Relaxed structures from a DFT study of an O vacancy near the interface of SiO2 on 4H-SiC(1-100)

They can include metastable forms and reference structures, such as a clean host or a free molecule. Learned potentials proposed many of the starting structures, and made any amorphous part.

A periodic cell (C80H4O68Si112, charge -2), relaxed in r2SCAN:
264
Lattice="12.3112 0 0 0 10.0772 0 -0.1149 0.7693 25.09" pbc="T T T"
Si 4.468 5.256 0.108
C 4.581 7.181 0.116
Si 7.591 5.165 0.177
C 7.74 7.062 0.184
C 1.466 7.185 0.217
H 3.003 10.033 0.152
Si 10.709 5.136 0.342
Si 1.429 5.293 0.299
C 10.722 7.03 0.358
C 6.024 4.57 1
Si 6.142 7.764 1.032
Si 6.055 2.692 1.117
Si 2.976 2.784 1.074
C 9.115 4.537 1.11
C 2.989 4.671 1.136
Si 3.038 7.76 1.112
C 6.137 9.65 1.135
Si 9.148 2.697 1.225
Si 12.249 2.651 1.157
C 12.258 4.533 1.162
Si 9.191 7.754 1.184
Si 12.258 7.76 1.176
C 3.013 9.629 1.174
C 12.201 9.636 1.179
C 9.163 9.65 1.164
Si 1.469 0.195 2.031
Si 4.561 0.203 2.005
C 1.488 2.088 2.014
C 4.503 2.102 1.971
Si 7.631 0.189 2.079
Si 10.692 0.184 2.093
C 7.59 2.087 2.058
C 10.702 2.079 2.071
Si 6.088 5.223 2.835
C 6.136 7.118 2.822
Si 3.018 5.25 2.912
Si 9.147 5.213 2.898
Si 12.26 5.206 2.937
C 3.043 7.135 2.889
C 9.197 7.106 2.928
C 12.274 7.102 2.925
Si 1.481 2.712 3.813
Si 4.53 2.713 3.781
Si 7.614 2.713 3.829
Si 10.704 2.709 3.837
C 1.49 4.598 3.819
C 4.56 4.602 3.775
C 7.612 4.596 3.778
C 10.702 4.595 3.806
Si 1.503 7.748 3.806
Si 7.651 7.737 3.79
Si 10.736 7.735 3.823
Si 4.59 7.757 3.759
C 1.478 9.636 3.804
C 4.571 9.643 3.782
C 7.644 9.625 3.828
C 10.713 9.621 3.842
Si 3.027 0.187 4.685
Si 6.097 0.191 4.694
Si 9.18 0.185 4.724
Si 12.256 0.188 4.712
C 3.008 2.081 4.69
C 6.068 2.082 4.678
C 9.161 2.081 4.713
C 12.245 2.085 4.704
C 4.595 7.124 5.546
Si 1.491 5.22 5.601
Si 4.575 5.229 5.565
Si 7.642 5.22 5.568
Si 10.725 5.229 5.591
C 1.509 7.118 5.586
C 7.665 7.116 5.566
C 10.744 7.117 5.592
Si 6.095 2.711 6.449
Si 3.01 2.712 6.461
Si 9.174 2.713 6.484
Si 12.252 2.715 6.479
C 3.039 4.6 6.482
C 6.104 4.595 6.451
C 9.19 4.599 6.474
C 12.256 4.6 6.492
Si 3.056 7.747 6.461
Si 9.202 7.75 6.473
Si 12.279 7.747 6.485
Si 6.131 7.75 6.451
C 3.035 9.635 6.465
C 6.118 9.637 6.465
C 9.199 9.636 6.492
C 12.269 9.635 6.487
C 4.557 2.084 7.327
Si 4.574 10.265 7.341
C 1.468 2.084 7.363
C 7.63 2.083 7.354
C 10.72 2.094 7.396
Si 1.494 10.264 7.366
Si 7.657 10.265 7.361
Si 10.735 10.271 7.385
Si 6.115 5.233 8.215
Si 9.212 5.239 8.249
C 6.151 7.123 8.226
Si 3.056 5.234 8.264
Si 12.258 5.234 8.27
C -0.031 7.123 8.275
C 3.067 7.125 8.253
C 9.218 7.128 8.254
Si 1.471 2.706 9.13
Si 4.576 2.713 9.08
Si 7.643 2.714 9.118
C 7.653 4.603 9.091
Si 4.629 7.742 9.119
Si 1.518 7.753 9.136
Si 7.68 7.76 9.131
C 4.597 9.625 9.115
C 7.681 9.641 9.142
Si 10.736 2.723 9.184
C 1.489 4.597 9.153
C 4.605 4.599 9.159
C 10.728 4.611 9.213
Si 10.739 7.759 9.166
C 1.5 9.636 9.154
C 10.757 9.646 9.172
C 3.035 2.056 9.92
C 6.09 2.077 9.964
C 9.177 2.088 10.022
Si 3.059 10.238 10.001
Si 6.13 10.271 9.989
Si 9.214 10.283 10.041
C -0.033 2.107 10.115
Si -0.022 10.279 10.082
Si 7.656 5.245 10.832
Si 1.49 5.244 10.918
C 1.53 7.135 10.929
C 4.677 7.12 10.914
C 7.694 7.144 10.928
Si 4.653 5.224 10.965
Si 10.726 5.263 11.017
C 10.727 7.157 10.986
Si 3.035 2.711 11.611
Si 6.056 2.688 11.707
C 3.044 4.599 11.749
Si 9.203 2.694 11.786
C 9.127 4.572 11.774
Si 3.127 7.709 11.759
Si -0.02 7.771 11.805
Si 6.185 7.812 11.817
C 3.088 9.579 11.791
C 6.147 9.683 11.765
C 9.236 9.703 11.843
Si -0.021 2.762 11.925
C 6.214 4.563 11.855
Si 9.192 7.826 11.861
C -0.009 9.634 11.893
C -0.04 4.659 11.953
C 4.51 2.1 12.609
C 7.597 2.125 12.628
C 1.607 2.057 12.652
C 10.727 2.097 12.721
Si 1.58 10.231 12.676
Si 4.602 10.284 12.65
Si 7.656 10.339 12.661
Si 10.774 10.302 12.798
O 8.711 4.95 13.155
O 3.309 6.945 13.225
O 12.245 7.116 13.32
Si 3.015 5.354 13.442
Si 7.161 4.459 13.504
O 6.408 7.505 13.458
O 9.004 7.571 13.505
Si 0.109 5.524 13.637
H 10.655 2.494 13.743
O 7.305 2.85 13.887
O 2.109 2.539 13.96
Si 3.752 2.792 14.131
H 4.647 9.835 14.062
O 1.598 5.282 14.208
O 1.757 9.726 14.218
O 7.635 9.733 14.19
O 4.009 4.418 14.344
Si 7.684 8.103 14.319
O 10.864 9.879 14.401
O 6.653 5.144 14.848
O 11.49 5.13 14.911
O 4.153 2.114 15.524
O 2.842 7.747 15.741
Si 1.808 9.008 15.653
O 7.694 7.822 15.922
Si 11.237 9.444 15.918
O 0.283 8.542 15.98
Si 6.168 5.155 16.377
O 11.159 3.112 16.529
Si 11.463 4.703 16.468
O 5.128 6.399 16.512
O 10.001 8.701 16.627
O 2.339 10.107 16.74
Si 4.022 7.516 16.841
O 11.584 0.624 16.875
Si 4.248 2.849 16.957
O 5.561 3.768 16.953
O 4.668 9.01 17.122
O 7.516 5.245 17.223
O 10.234 5.463 17.18
Si 8.54 8.358 17.231
O 3.054 3.894 17.278
O 0.547 4.926 17.319
Si 11.81 2.039 17.549
Si 3.634 10.148 17.724
O 1.053 2.41 17.825
O 4.253 1.556 17.949
Si 1.631 3.919 18.03
Si 8.859 5.535 18.027
O 7.804 9.642 17.959
O 3.249 7.101 18.213
O 8.699 7.147 18.339
O 11.145 2.191 19.01
O 8.924 4.366 19.171
O 3.191 9.597 19.189
Si 8.049 10.204 19.497
O 1.917 4.252 19.599
Si 3.341 8.015 19.552
O 9.63 9.814 19.608
O 7.926 1.788 19.785
O 4.836 7.78 20.107
Si 8.591 3.249 20.334
O 11.715 8.159 20.316
O 2.102 7.597 20.474
O 7.035 9.315 20.461
Si 11.336 2.176 20.622
Si 10.697 9.373 20.741
O 9.933 2.8 21.133
Si 1.28 4.341 21.114
O 0.408 5.738 21.095
Si 0.62 7.349 21.073
Si 6.116 8.069 21.053
O 11.562 10.711 21.078
O 0.246 3.074 21.198
O 6.927 6.669 21.207
O 7.78 4.172 21.427
O 9.68 8.956 21.912
Si 7.788 5.647 22.152
O 9.23 6.422 22.318
O 5.462 8.343 22.495
O 0.598 7.942 22.554
Si 9.365 7.885 23.055
O 2.912 8.983 23.088
Si 2.593 4.507 23.376
Si 1.387 8.814 23.648
Si 4.451 8.929 23.598
O 3.961 5.432 23.659
O 7.274 5.474 23.682
O 0.746 10.326 23.677
O 4.949 10.495 23.7
O 7.621 0.899 23.834
O 10.461 0.868 23.868
O 1.337 5.438 23.864
O 7.981 8.241 23.865
H 10.647 5.504 24.016
O 10.641 8.12 24.026
Si 6.147 1.112 24.542
O 2.757 3.275 24.495
Si 11.945 1.04 24.565
Si 9.04 1.202 24.597
O 5.927 2.721 24.722
O 12.165 2.66 24.758
O 9.046 2.823 24.808

A periodic cell (C80H4O68Si112, charge -1, net moment 1 μB), relaxed in r2SCAN:
264
Lattice="12.3112 0 0 0 10.0772 0 -0.1149 0.7693 25.09" pbc="T T T"
Si 4.476 5.26 0.106
C 4.584 7.184 0.119
Si 7.597 5.166 0.173
C 7.744 7.068 0.184
C 1.469 7.187 0.219
H 3.011 10.033 0.154
Si 10.72 5.141 0.341
Si 1.439 5.295 0.293
C 10.725 7.034 0.36
C 6.034 4.573 1.005
Si 6.143 7.767 1.03
Si 6.066 2.693 1.113
Si 2.986 2.785 1.067
C 9.124 4.54 1.112
C 2.999 4.674 1.14
Si 3.039 7.761 1.11
C 6.144 9.652 1.137
Si 9.157 2.698 1.217
Si 12.261 2.654 1.152
C 12.269 4.537 1.163
Si 9.194 7.758 1.184
Si 12.262 7.763 1.174
C 3.02 9.63 1.176
C 12.209 9.64 1.18
C 9.17 9.654 1.164
Si 1.477 0.197 2.028
Si 4.568 0.205 2.002
C 1.5 2.09 2.01
C 4.514 2.104 1.968
Si 7.639 0.19 2.075
Si 10.699 0.188 2.089
C 7.601 2.088 2.053
C 10.713 2.083 2.066
Si 6.088 5.222 2.839
C 6.134 7.119 2.826
Si 9.155 5.215 2.899
Si 12.264 5.206 2.936
Si 3.023 5.251 2.914
C 3.04 7.138 2.893
C 9.194 7.11 2.931
C 12.272 7.105 2.928
Si 1.491 2.712 3.804
Si 4.541 2.713 3.775
Si 7.624 2.712 3.821
Si 10.715 2.708 3.829
C 1.494 4.6 3.82
C 4.563 4.603 3.777
C 7.618 4.597 3.778
C 10.706 4.596 3.805
Si 1.501 7.75 3.807
Si 7.649 7.738 3.792
Si 10.734 7.736 3.823
Si 4.589 7.756 3.761
C 1.482 9.638 3.805
C 4.575 9.644 3.783
C 7.648 9.626 3.829
C 10.717 9.624 3.842
Si 3.03 0.189 4.684
Si 6.103 0.191 4.693
Si 9.183 0.187 4.723
Si 12.261 0.189 4.711
C 3.019 2.084 4.685
C 6.08 2.083 4.674
C 9.172 2.083 4.708
C 12.257 2.086 4.699
C 4.589 7.127 5.55
Si 1.492 5.224 5.6
Si 4.573 5.231 5.565
Si 7.642 5.223 5.568
Si 10.723 5.23 5.589
C 1.503 7.122 5.59
C 7.659 7.119 5.57
C 10.737 7.12 5.595
Si 6.102 2.711 6.445
C 6.104 4.596 6.449
Si 3.019 2.712 6.458
Si 9.183 2.713 6.481
Si 12.259 2.714 6.475
C 3.039 4.601 6.482
C 9.189 4.6 6.471
C 12.256 4.601 6.489
Si 3.05 7.747 6.465
Si 9.197 7.749 6.476
Si 12.272 7.748 6.488
Si 6.124 7.75 6.455
C 3.033 9.636 6.466
C 6.117 9.638 6.466
C 9.198 9.637 6.493
C 12.268 9.636 6.487
C 4.566 2.084 7.321
C 7.639 2.085 7.348
Si 4.575 10.265 7.342
C 1.476 2.085 7.357
C 10.728 2.095 7.391
Si 1.493 10.267 7.366
Si 7.656 10.268 7.361
Si 10.736 10.272 7.386
Si 6.111 5.232 8.217
C 6.141 7.123 8.228
Si 3.049 5.232 8.267
Si 9.205 5.237 8.25
Si 12.253 5.233 8.271
C 3.057 7.125 8.257
C 9.208 7.128 8.257
C 12.271 7.125 8.277
Si 1.474 2.705 9.127
Si 4.578 2.713 9.076
Si 7.647 2.714 9.115
C 7.648 4.603 9.088
Si 4.619 7.741 9.125
Si 1.51 7.751 9.143
Si 7.672 7.757 9.137
C 4.591 9.624 9.114
C 7.675 9.641 9.141
Si 10.738 2.721 9.182
C 1.482 4.596 9.15
C 4.601 4.6 9.158
C 10.723 4.612 9.21
Si 10.729 7.757 9.171
C 1.495 9.636 9.153
C 10.751 9.645 9.172
C 3.039 2.056 9.916
C 6.094 2.078 9.959
C 9.181 2.087 10.018
Si 3.055 10.236 10.001
Si 6.123 10.272 9.989
Si 9.211 10.282 10.044
C -0.029 2.107 10.111
Si -0.029 10.279 10.084
Si 7.647 5.244 10.833
Si 1.482 5.243 10.92
C 1.519 7.135 10.931
C 4.667 7.121 10.917
C 7.683 7.143 10.929
Si 4.647 5.225 10.967
Si 10.719 5.263 11.018
C 10.716 7.157 10.988
Si 3.033 2.709 11.612
Si 6.056 2.686 11.708
C 3.036 4.598 11.746
Si 9.202 2.694 11.787
C 9.12 4.571 11.769
Si 3.116 7.708 11.763
Si -0.03 7.77 11.811
Si 6.176 7.811 11.823
C 3.078 9.578 11.789
C 6.138 9.684 11.762
C 9.226 9.703 11.843
Si -0.023 2.762 11.927
C 6.207 4.561 11.851
Si 9.18 7.825 11.866
C -0.019 9.633 11.891
C -0.048 4.659 11.951
C 4.509 2.099 12.605
C 7.596 2.125 12.627
C 1.606 2.057 12.652
C 10.725 2.098 12.719
Si 1.573 10.228 12.684
Si 4.592 10.285 12.651
Si 7.648 10.338 12.667
Si 10.766 10.303 12.804
O 8.703 4.951 13.147
O 3.301 6.944 13.224
O 12.233 7.113 13.321
Si 3.008 5.353 13.443
Si 7.155 4.459 13.507
O 6.394 7.506 13.458
O 8.989 7.571 13.506
Si 0.098 5.521 13.643
H 10.654 2.496 13.741
O 7.304 2.848 13.883
O 2.11 2.537 13.956
Si 3.753 2.79 14.134
H 4.631 9.828 14.058
O 1.59 5.277 14.202
O 1.749 9.718 14.218
O 7.619 9.731 14.189
O 4.008 4.417 14.336
Si 7.67 8.101 14.328
O 10.856 9.874 14.399
O 6.645 5.145 14.846
O 11.479 5.125 14.91
O 4.158 2.112 15.522
O 2.835 7.741 15.743
Si 1.802 9.003 15.658
O 7.682 7.822 15.926
Si 11.229 9.441 15.921
O 0.274 8.539 15.977
Si 6.167 5.154 16.381
O 11.153 3.11 16.529
Si 11.459 4.7 16.472
O 5.123 6.395 16.51
O 9.99 8.698 16.622
O 2.336 10.105 16.738
Si 4.018 7.511 16.843
O 11.577 0.622 16.872
Si 4.249 2.845 16.959
O 5.562 3.765 16.952
O 4.663 9.006 17.118
O 7.52 5.243 17.215
O 10.235 5.465 17.185
Si 8.533 8.358 17.236
O 3.053 3.891 17.27
O 0.548 4.924 17.313
Si 11.808 2.037 17.548
Si 3.631 10.144 17.724
O 1.052 2.407 17.818
O 4.251 1.552 17.947
Si 1.631 3.915 18.023
Si 8.857 5.535 18.028
O 7.8 9.643 17.962
O 3.25 7.096 18.217
O 8.692 7.146 18.342
O 11.148 2.19 19.011
O 8.919 4.367 19.173
O 3.19 9.593 19.188
Si 8.049 10.205 19.499
O 1.917 4.25 19.593
Si 3.341 8.013 19.554
O 9.629 9.812 19.609
O 7.928 1.788 19.79
O 4.836 7.779 20.115
Si 8.595 3.248 20.335
O 11.712 8.155 20.322
O 2.103 7.597 20.48
O 7.038 9.315 20.466
Si 11.34 2.175 20.622
Si 10.697 9.374 20.741
O 9.938 2.801 21.134
Si 1.282 4.337 21.105
O 0.413 5.735 21.101
Si 0.62 7.347 21.073
Si 6.119 8.069 21.053
O 11.563 10.71 21.082
O 0.252 3.07 21.202
O 6.933 6.67 21.215
O 7.788 4.171 21.435
O 9.68 8.962 21.917
Si 7.796 5.646 22.151
O 9.237 6.423 22.328
O 5.473 8.342 22.502
O 0.598 7.938 22.559
Si 9.369 7.888 23.054
O 2.917 8.979 23.09
Si 2.603 4.505 23.366
Si 1.39 8.812 23.642
Si 4.455 8.93 23.593
O 3.974 5.43 23.666
O 7.286 5.474 23.688
O 0.756 10.327 23.679
O 4.95 10.496 23.706
O 7.627 0.898 23.838
O 10.47 0.868 23.871
O 1.352 5.439 23.865
O 7.987 8.241 23.874
H 10.662 5.501 24.018
O 10.643 8.124 24.031
Si 6.151 1.115 24.538
O 2.768 3.277 24.495
Si 11.955 1.043 24.56
Si 9.047 1.204 24.591
O 5.936 2.724 24.721
O 12.175 2.663 24.756
O 9.054 2.826 24.803

A periodic cell (C80H4O68Si112, charge +2), relaxed in r2SCAN:
264
Lattice="12.3112 0 0 0 10.0772 0 -0.1149 0.7693 25.09" pbc="T T T"
Si 7.677 5.176 0.196
Si 4.713 5.365 0.221
C 7.789 7.079 0.213
C 1.51 7.19 0.205
C 4.652 7.229 0.164
H 3.066 10.024 0.181
Si 10.761 5.145 0.334
Si 1.433 5.329 0.255
C 10.763 7.037 0.351
C 3.075 4.619 1.043
C 0.017 4.533 1.141
C 9.189 4.54 1.129
C 6.148 4.584 1.098
Si 3.084 7.765 1.13
Si 6.214 7.797 1.079
Si 0.009 2.643 1.163
Si 6.146 2.691 1.167
Si 9.219 2.696 1.231
Si 9.243 7.764 1.203
Si 12.291 7.765 1.177
C 3.071 9.629 1.206
C 12.261 9.638 1.187
C 6.204 9.668 1.169
C 9.222 9.658 1.179
Si 3.076 2.648 1.262
Si 4.634 0.178 2.049
Si 1.517 0.168 2.061
Si 7.702 0.194 2.105
Si 10.75 0.185 2.104
C 1.537 2.064 2.066
C 4.616 2.079 2.061
C 7.674 2.09 2.081
C 10.777 2.081 2.073
Si -0.005 5.201 2.94
Si 3.073 5.226 2.924
Si 6.161 5.223 2.909
Si 9.212 5.214 2.925
C -0.002 7.097 2.927
C 3.078 7.107 2.891
C 6.179 7.119 2.862
C 9.234 7.108 2.946
Si 4.611 2.697 3.844
Si 7.686 2.703 3.849
Si 10.77 2.699 3.845
C 1.543 4.582 3.808
C 4.608 4.589 3.783
C 7.681 4.591 3.815
C 10.76 4.586 3.808
Si 1.534 7.73 3.825
Si 4.63 7.737 3.792
Si 7.695 7.737 3.826
Si 10.77 7.73 3.842
C 1.526 9.617 3.826
C 4.618 9.623 3.815
Si 1.531 2.691 3.85
C 7.696 9.623 3.852
C 10.762 9.618 3.853
Si -0.009 0.173 4.735
Si 3.071 0.171 4.714
Si 6.152 0.177 4.725
Si 9.23 0.179 4.746
C -0.008 2.072 4.72
C 3.07 2.07 4.71
C 6.147 2.072 4.709
C 9.231 2.076 4.723
Si 1.53 5.219 5.613
Si 4.603 5.222 5.587
Si 7.684 5.224 5.602
Si 10.759 5.222 5.6
C 1.531 7.11 5.599
C 4.614 7.114 5.569
C 7.688 7.115 5.594
C 10.766 7.111 5.606
Si -0.018 2.7 6.498
Si 3.061 2.696 6.489
Si 6.147 2.698 6.48
Si 9.23 2.702 6.504
C -0.019 4.589 6.487
C 3.07 4.587 6.488
C 6.136 4.587 6.461
C 9.227 4.591 6.484
Si -0.014 7.736 6.507
Si 3.075 7.735 6.488
Si 6.151 7.739 6.482
Si 9.226 7.74 6.499
C -0.012 9.623 6.501
C 3.064 9.622 6.484
C 6.148 9.625 6.488
C 9.232 9.627 6.508
C 4.607 2.071 7.336
C 1.514 2.073 7.363
C 7.685 2.075 7.362
C 10.768 2.083 7.402
Si 1.523 10.256 7.385
Si 4.606 10.253 7.367
Si 7.689 10.258 7.383
Si 10.767 10.261 7.405
Si 6.132 5.22 8.241
C 6.154 7.111 8.247
Si -0.034 5.222 8.283
Si 3.067 5.218 8.285
Si 9.222 5.225 8.269
C -0.025 7.114 8.286
C 3.073 7.111 8.268
C 9.223 7.117 8.27
Si 1.5 2.693 9.136
Si 4.606 2.7 9.093
Si 7.677 2.704 9.134
C 1.503 4.583 9.145
C 7.667 4.591 9.099
C 4.606 9.61 9.13
Si 10.763 2.71 9.195
C 4.617 4.589 9.171
C 10.74 4.602 9.207
Si 1.525 7.739 9.156
Si 4.63 7.726 9.151
Si 7.686 7.744 9.158
Si 10.741 7.746 9.188
C 1.513 9.625 9.159
C 7.691 9.629 9.15
C 10.767 9.634 9.179
C 3.064 2.042 9.92
C 6.122 2.066 9.968
C 9.208 2.077 10.029
Si 3.07 10.221 10.019
Si 6.139 10.259 10.005
C -0.004 2.095 10.11
Si -0.014 10.269 10.087
Si 9.226 10.27 10.054
Si 1.492 5.233 10.913
Si 7.652 5.232 10.851
C 1.525 7.124 10.93
C 4.665 7.108 10.937
C 7.686 7.13 10.941
Si 4.652 5.216 10.992
Si 10.723 5.257 11.015
C 10.717 7.149 10.996
Si 3.041 2.696 11.617
Si 6.074 2.672 11.722
Si 9.215 2.685 11.802
C 3.035 4.583 11.752
C 9.127 4.561 11.779
Si 3.111 7.692 11.786
Si -0.023 7.767 11.805
Si 6.176 7.797 11.833
C 3.077 9.564 11.806
C 6.142 9.671 11.771
C 9.224 9.69 11.842
Si -0.009 2.754 11.926
C 6.211 4.546 11.863
C -0.038 4.649 11.909
Si 9.18 7.813 11.883
C -0.017 9.627 11.881
C 1.613 2.049 12.649
C 4.52 2.086 12.6
C 7.61 2.114 12.642
C 10.742 2.088 12.717
Si 1.566 10.224 12.686
Si 4.596 10.27 12.663
Si 7.652 10.326 12.682
Si 10.762 10.294 12.784
O 8.699 4.946 13.15
O 3.262 6.917 13.244
O -0.056 7.113 13.311
Si 7.158 4.445 13.526
Si 2.97 5.325 13.462
O 6.375 7.482 13.462
O 8.971 7.559 13.518
Si 0.069 5.509 13.579
H 10.673 2.474 13.744
O 7.314 2.834 13.896
O 2.12 2.514 13.956
Si 3.763 2.768 14.125
H 4.629 9.816 14.07
O 1.533 5.225 14.204
O 1.69 9.733 14.226
O 7.608 9.714 14.198
O 3.987 4.397 14.345
Si 7.644 8.084 14.332
O 10.805 9.835 14.362
O 11.283 5.093 14.697
O 6.659 5.115 14.879
O 4.177 2.069 15.502
O 2.744 7.76 15.748
Si 1.716 9.02 15.664
O 7.612 7.805 15.931
Si 11.143 9.413 15.884
O 0.197 8.539 15.984
Si 11.201 4.701 16.249
O 10.909 3.111 16.385
Si 6.062 5.182 16.369
O 5.027 6.43 16.406
O 9.913 8.678 16.599
O 11.431 0.62 16.821
Si 3.957 7.549 16.807
O 2.23 10.123 16.757
Si 4.173 2.845 16.914
O 5.442 3.809 16.97
O 0.351 4.968 16.965
O 10.032 5.466 17.041
O 2.923 3.886 17.083
O 4.583 9.05 17.1
Si 8.459 8.372 17.223
O 7.323 5.327 17.328
Si 11.596 2.066 17.403
O 0.842 2.474 17.631
Si 1.435 3.968 17.621
Si 3.541 10.172 17.716
O 7.728 9.668 17.935
O 4.11 1.601 17.957
Si 8.729 5.582 18.005
O 3.249 7.099 18.209
O 8.652 7.187 18.356
O 10.963 2.247 18.887
O 8.858 4.422 19.161
O 1.54 4.514 19.205
O 3.135 9.604 19.191
Si 3.31 8.028 19.531
Si 7.911 10.277 19.454
O 9.505 9.957 19.641
O 7.738 1.861 19.713
O 4.757 7.788 20.188
Si 8.408 3.301 20.279
O 11.662 8.345 20.275
Si 0.534 4.578 20.389
O 2.025 7.58 20.411
O 6.94 9.372 20.438
Si 11.088 2.185 20.486
Si 10.58 9.483 20.734
O -0.029 3.243 20.967
O 0.103 5.94 20.996
Si 0.549 7.55 21.013
O 11.472 0.737 21.06
O 9.734 2.787 21.08
Si 6.08 8.109 21.056
O 6.92 6.731 21.227
O 7.667 4.227 21.416
O 9.638 8.994 21.93
Si 7.759 5.688 22.154
O 9.223 6.438 22.328
O 0.611 7.973 22.545
O 5.513 8.378 22.54
Si 9.364 7.901 23.06
O 2.961 8.97 23.108
Si 1.43 8.835 23.633
Si 4.5 8.966 23.617
O 7.309 5.503 23.719
O 0.803 10.344 23.676
O 1.577 5.369 23.819
O 4.307 5.414 23.799
O 4.97 10.531 23.757
O 7.663 0.914 23.862
O 10.519 0.881 23.887
O 8.002 8.255 23.91
H 10.705 5.501 24.011
O 10.658 8.126 24.02
Si 2.961 4.665 24.243
Si 12.003 1.05 24.568
Si 6.195 1.137 24.568
Si 9.091 1.212 24.604
O 2.964 3.122 24.671
O -0.049 2.666 24.765
O 5.98 2.747 24.769
O 9.108 2.834 24.815
